Relaxed crystal structures

BaZnAs2O7 (P21/c), relaxed in r2SCAN:
{"group": "P2_1/c", "cell": {"a": 5.644, "b": 8.556, "c": 14.504, "beta": 112.8}, "sites": [["Ba", "4e", 0.0019, 0.1529, 0.2855], ["Zn", "4e", 0.282, 0.1488, 0.6129], ["As", "4e", 0.3418, 0.6857, 0.0133], ["As", "4e", 0.4066, 0.5333, 0.6574], ["O", "4e", 0.0913, 0.6637, 0.9038], ["O", "4e", 0.1595, 0.5607, 0.6902], ["O", "4e", 0.307, 0.5913, 0.1093], ["O", "4e", 0.3239, 0.1211, 0.7639], ["O", "4e", 0.3276, 0.6133, 0.5375], ["O", "4e", 0.3642, 0.1515, 0.4854], ["O", "4e", 0.4821, 0.1536, 0.1486]]}

K2ZnTiO4 (Pca21), relaxed in r2SCAN:
{"group": "Pca2_1", "cell": {"a": 11.264, "b": 5.613, "c": 16}, "sites": [["K", "4a", 0.012, 0.0121, 0], ["K", "4a", 0.0155, 0.5073, 0.3807], ["K", "4a", 0.232, 0.0457, 0.6244], ["K", "4a", 0.2342, 0.545, 0.7591], ["Zn", "4a", 0.01, 0.0143, 0.2507], ["Zn", "4a", 0.2364, 0.5297, 0.5065], ["Ti", "4a", 0.0101, 0.5163, 0.1306], ["Ti", "4a", 0.2343, 0.0276, 0.8752], ["O", "4a", 0.0178, 0.7982, 0.6498], ["O", "4a", 0.0259, 0.3186, 0.7253], ["O", "4a", 0.0852, 0.3905, 0.5448], ["O", "4a", 0.0966, 0.8892, 0.8413], ["O", "4a", 0.1648, 0.5788, 0.104], ["O", "4a", 0.1729, 0.0816, 0.2841], ["O", "4a", 0.1949, 0.8244, 0.4484], ["O", "4a", 0.1959, 0.307, 0.9261]]}

Zn3Sb2O8 (C2/c), relaxed in r2SCAN:
{"group": "C2/c", "cell": {"a": 8.817, "b": 8.397, "c": 9.545, "beta": 116.38}, "sites": [["Zn", "4e", 0, 0.2404, 0.25], ["Zn", "8f", 0.1578, 0.4814, 0.9927], ["Sb", "8f", 0.0735, 0.1416, 0.6251], ["O", "8f", 0.046, 0.1004, 0.1081], ["O", "8f", 0.0559, 0.3675, 0.5913], ["O", "8f", 0.1504, 0.1401, 0.8575], ["O", "8f", 0.1984, 0.3759, 0.3545]]}
